Relaxed structures: Fm-3m ThP(100) on P4/mmm Ba2Nb5O9(001)

1 cell of ThP(100) on 1 of Ba2Nb5O9(001), with [01-1] along [100]; the film is strained by +0.7% and +0.7% in the plane and +0.0% along its normal. The learned potential PET-MAD placed the film on the substrate, for up to three pairs of terminations. DFT then relaxed up to 6 Å on each side of the interface, with the rest of the substrate held and the rest of the film rigid, and the same atoms of each slab alone.

The interface (2 Ba, 5 Nb, 9 O, 4 P and 4 Th atoms), relaxed in r2SCAN+rVV10:
24
Lattice="4.1681 0 0 0 4.1681 0 0 0 34.56" pbc="T T F"
O 2.078 2.077 6.665
Ba 0.007 4.166 6.796
Nb 2.084 2.082 8.642
O 4.167 2.082 8.626
O 2.086 4.165 8.626
O 2.082 2.081 10.616
Ba 0.001 4.167 10.765
O 4.167 2.082 12.637
O 2.084 4.166 12.637
Nb 2.083 2.082 12.783
Nb 4.167 2.082 14.736
Nb 2.083 4.166 14.736
O 4.168 4.166 14.792
Nb 2.083 2.082 16.734
O 4.167 2.082 16.894
O 2.083 4.166 16.895
Th 4.167 4.167 18.641
P 2.083 2.083 19.238
P 4.167 4.166 21.733
Th 2.083 2.082 22.003
P 2.083 2.081 24.832
Th 4.167 4.166 24.823
Th 2.088 2.077 27.6
P 0.007 4.161 27.809

The strained slab of Fm-3m ThP(100) alone (4 P and 4 Th atoms), relaxed in r2SCAN+rVV10:
8
Lattice="4.1681 0 0 0 4.1681 0 0 0 22.4" pbc="T T F"
P 2.09 2.088 6.752
Th 0.005 0.004 6.979
P 0.003 0.005 9.749
Th 2.087 2.089 9.773
Th 0.001 0.006 12.647
P 2.085 2.089 12.657
Th 2.091 2.085 15.425
P 0.009 0.001 15.634

The interface (2 Ba, 5 Nb, 9 O, 4 P and 4 Th atoms), relaxed in r2SCAN+rVV10:
24
Lattice="4.1681 0 0 0 4.1681 0 0 0 35.84" pbc="T T F"
O 2.082 0.002 7.075
O 0.001 2.089 7.077
Nb 2.091 2.091 7.192
Nb 0.001 2.083 9.132
Nb 2.087 4.161 9.132
O 0.002 4.167 9.238
Nb 2.086 2.085 11.191
O 2.084 0 11.302
O 0 2.084 11.302
Ba 0.001 0 13.181
O 2.086 2.085 13.314
O 2.087 0.001 15.276
O 0.003 2.084 15.276
Nb 2.087 2.084 15.274
Ba 0.003 0 17.031
O 2.087 2.084 17.406
Th 2.088 2.084 19.853
P 0.004 0 20.019
P 2.088 2.084 22.79
Th 0.004 0 22.92
Th 2.09 2.084 25.755
P 0.005 4.167 25.764
Th 0.01 4.163 28.532
P 2.097 2.079 28.741
